Relaxed structures: Fm-3m TiN(100) on Fm-3m LuN(100)

5 cells of TiN(100) on 4 of LuN(100), with [031] along [011]; the film is strained by −0.4% and −0.4% in the plane and +0.3% along its normal. The learned potential PET-MAD placed the film on the substrate, for up to three pairs of terminations. DFT then relaxed up to 6 Å on each side of the interface, with the rest of the substrate held and the rest of the film rigid, and the same atoms of each slab alone.

The interface (40 Lu, 70 N and 30 Ti atoms), relaxed in r2SCAN+rVV10:
140
Lattice="6.6692 0 0 0 6.6692 0 0 0 48" pbc="T T F"
N 0.001 0.001 6.777
N 3.335 0.001 6.777
Lu 1.668 1.668 6.777
Lu 5.003 1.668 6.777
N 0.001 3.335 6.777
N 3.335 3.335 6.777
Lu 1.668 5.002 6.777
Lu 5.003 5.002 6.777
N 1.667 1.67 9.058
N 5.002 1.67 9.058
Lu 0.002 3.334 9.078
Lu 3.336 3.334 9.078
N 1.667 5.004 9.058
N 5.002 5.004 9.058
Lu 0.002 6.668 9.078
Lu 3.336 6.668 9.078
N 0 0 11.418
N 3.335 0 11.418
Lu 1.667 1.667 11.418
Lu 5.002 1.667 11.418
N 0 3.335 11.418
N 3.335 3.335 11.418
Lu 1.667 5.002 11.418
Lu 5.002 5.002 11.418
Lu 0 0 13.776
Lu 3.335 0 13.776
N 1.667 1.667 13.776
N 5.002 1.667 13.776
Lu 0 3.335 13.776
Lu 3.335 3.335 13.776
N 1.667 5.002 13.776
N 5.002 5.002 13.776
N 0 0 16.134
N 3.335 0 16.134
Lu 1.667 1.667 16.134
Lu 5.002 1.667 16.134
N 0 3.335 16.134
N 3.335 3.335 16.134
Lu 1.667 5.002 16.134
Lu 5.002 5.002 16.134
Lu 0 0 18.492
Lu 3.335 0 18.492
N 1.667 1.667 18.492
N 5.002 1.667 18.492
Lu 0 3.335 18.492
Lu 3.335 3.335 18.492
N 1.667 5.002 18.492
N 5.002 5.002 18.492
N 0 0 20.85
N 3.335 0 20.85
Lu 1.667 1.667 20.85
Lu 5.002 1.667 20.85
N 0 3.335 20.85
N 3.335 3.335 20.85
Lu 1.667 5.002 20.85
Lu 5.002 5.002 20.85
Lu 0 0 23.208
Lu 3.335 0 23.208
N 1.667 1.667 23.208
N 5.002 1.667 23.208
Lu 0 3.335 23.208
Lu 3.335 3.335 23.208
N 1.667 5.002 23.208
N 5.002 5.002 23.208
N 3.33 0.02 25.561
Lu 1.661 1.65 25.56
Lu 4.985 1.655 25.553
N 0.002 3.313 25.586
N 3.309 3.337 25.576
Lu 1.676 5.009 25.555
Lu 5 5.016 25.551
N 0.015 6.666 25.571
N 4.922 1.731 27.81
Lu 6.591 3.241 27.834
N 1.736 5.031 27.835
N 5.038 5.036 27.791
Lu 3.385 0.074 27.925
Lu 3.282 3.405 27.853
Lu 0.069 6.556 27.9
N 1.596 1.635 28.01
N 3.371 0.643 30.444
Ti 1.407 1.449 30.427
N 6.076 2.07 30.54
N 2.064 3.368 30.512
N 0.633 6.063 30.476
N 4.675 4.664 30.641
Ti 4.129 2.65 30.705
Ti 2.614 5.315 30.651
Ti 5.332 6.656 30.717
Ti 6.662 4.082 30.76
N 1.369 1.369 32.619
N 5.353 0.025 32.686
Ti 3.326 0.685 32.665
Ti 6.074 2.014 32.693
N 4.042 2.681 32.685
Ti 2.035 3.333 32.679
N 0.025 4.037 32.704
Ti 4.662 4.693 32.723
N 2.68 5.353 32.669
Ti 0.706 6.073 32.678
Ti 5.362 0.028 34.764
N 3.359 0.693 34.802
Ti 1.36 1.359 34.771
N 6.03 2.024 34.816
Ti 4.028 2.69 34.764
N 2.026 3.358 34.811
Ti 0.028 4.028 34.774
N 4.692 4.695 34.831
Ti 2.689 5.362 34.758
N 0.694 6.03 34.808
N 5.363 0.026 36.893
Ti 3.36 0.694 36.924
N 1.361 1.36 36.893
Ti 6.027 2.027 36.924
N 4.029 2.694 36.893
Ti 2.026 3.361 36.924
N 0.027 4.028 36.893
Ti 4.694 4.695 36.924
N 2.695 5.362 36.893
Ti 0.692 6.029 36.924
Ti 5.36 0.025 39.006
N 3.361 0.692 39.026
Ti 1.359 1.359 39.006
N 6.029 2.026 39.026
Ti 4.026 2.692 39.006
N 2.027 3.36 39.026
Ti 0.025 4.026 39.006
N 4.695 4.694 39.026
Ti 2.693 5.36 39.006
N 0.694 6.028 39.026
Ti 3.362 0.691 41.01
Ti 6.029 2.025 41.01
Ti 2.028 3.359 41.01
Ti 4.696 4.693 41.01
Ti 0.694 6.027 41.01
N 5.364 0.027 41.196
N 1.362 1.361 41.196
N 4.03 2.694 41.196
N 0.029 4.028 41.196
N 2.696 5.362 41.196

The strained slab of Fm-3m TiN(100) alone (30 N and 30 Ti atoms), relaxed in r2SCAN+rVV10:
60
Lattice="6.6692 0 0 0 6.6692 0 0 0 24" pbc="T T F"
N 3.348 0.694 6.666
N 6.015 2.028 6.666
N 2.014 3.361 6.666
N 4.681 4.695 6.666
N 0.68 6.029 6.666
Ti 5.348 0.027 6.843
Ti 1.347 1.361 6.843
Ti 4.014 2.695 6.843
Ti 0.013 4.028 6.843
Ti 2.681 5.362 6.843
N 5.349 0.027 8.818
N 1.347 1.361 8.818
N 4.014 2.695 8.818
N 0.013 4.028 8.817
N 2.681 5.362 8.818
Ti 3.348 0.694 8.854
Ti 6.015 2.028 8.854
Ti 2.014 3.362 8.854
Ti 4.682 4.696 8.854
Ti 0.68 6.029 8.854
Ti 5.349 0.027 10.908
Ti 1.347 1.361 10.909
Ti 4.015 2.695 10.908
Ti 0.013 4.029 10.908
Ti 2.681 5.363 10.908
N 3.348 0.694 10.971
N 6.016 2.028 10.97
N 2.014 3.362 10.97
N 4.682 4.696 10.97
N 0.68 6.03 10.97
N 5.35 0.027 13.046
N 1.349 1.361 13.046
N 4.016 2.695 13.046
N 0.015 4.029 13.046
N 2.682 5.363 13.046
Ti 3.347 0.695 13.076
Ti 6.015 2.029 13.076
Ti 2.013 3.362 13.076
Ti 4.681 4.696 13.076
Ti 0.679 6.03 13.076
Ti 5.348 0.026 15.158
N 3.349 0.693 15.178
Ti 1.346 1.36 15.158
N 6.016 2.027 15.178
Ti 4.014 2.693 15.158
N 2.015 3.361 15.178
Ti 0.012 4.027 15.158
N 4.682 4.695 15.178
Ti 2.68 5.361 15.158
N 0.681 6.029 15.178
Ti 3.349 0.692 17.163
Ti 6.017 2.026 17.163
Ti 2.015 3.36 17.163
Ti 4.683 4.694 17.163
Ti 0.681 6.028 17.163
N 5.351 0.028 17.349
N 1.35 1.362 17.349
N 4.017 2.696 17.349
N 0.016 4.029 17.349
N 2.684 5.363 17.349
